Relaxed structures from a DFT study of gaseous BMe2(AsH3); name: (arsine)dimethylboron

They can include metastable forms and fragments. An ion may have rearranged or come apart. Learned potentials proposed many of the starting structures.

The neutral form of BMe2(AsH3) (1 As, 1 B, 2 C and 9 H atoms, doublet), relaxed in ωB97X-D3(BJ):
13
pbc="F F F"
B 0.236 0.144 0.008
C 1.263 -0.462 -1.038
H 2.158 0.182 -1.1
H 0.868 -0.566 -2.063
H 1.63 -1.46 -0.731
C 0.591 0.489 1.515
H 0.888 -0.409 2.089
H 1.46 1.17 1.549
H -0.223 0.976 2.079
As -1.685 -0.026 -0.433
H -1.982 0.192 -1.893
H -2.655 -1.225 -0.24
H -2.549 0.995 0.257

The cation of BMe2(AsH3) (1 As, 1 B, 2 C and 9 H atoms, charge +1, singlet), relaxed in ωB97X-D3(BJ):
13
pbc="F F F"
B -0.276 0.172 0.028
C -0.849 0.765 -1.272
H -1.284 -0.079 -1.848
H -0.096 1.218 -1.937
H -1.662 1.482 -1.089
C -0.768 0.234 1.486
H -0.258 1.117 1.928
H -0.511 -0.623 2.127
H -1.847 0.44 1.552
As 1.508 -0.927 -0.211
H 2.551 -0.61 0.811
H 2.203 -0.792 -1.526
H 1.289 -2.398 -0.049

The anion of BMe2(AsH3) (1 As, 1 B, 2 C and 9 H atoms, charge -1, singlet), relaxed in ωB97X-D3(BJ):
13
pbc="F F F"
B -0.298 0.463 0.061
C 1.283 0.404 0.467
H 1.727 -0.588 0.249
H 1.461 0.605 1.54
H 1.873 1.151 -0.105
C -0.547 0.128 -1.522
H -1.615 0.153 -1.813
H -0.022 0.86 -2.169
H -0.16 -0.872 -1.802
As -1.438 -0.946 1.168
H -0.572 -2.198 0.975
H -0.883 -0.708 2.575
H -0.809 1.546 0.375
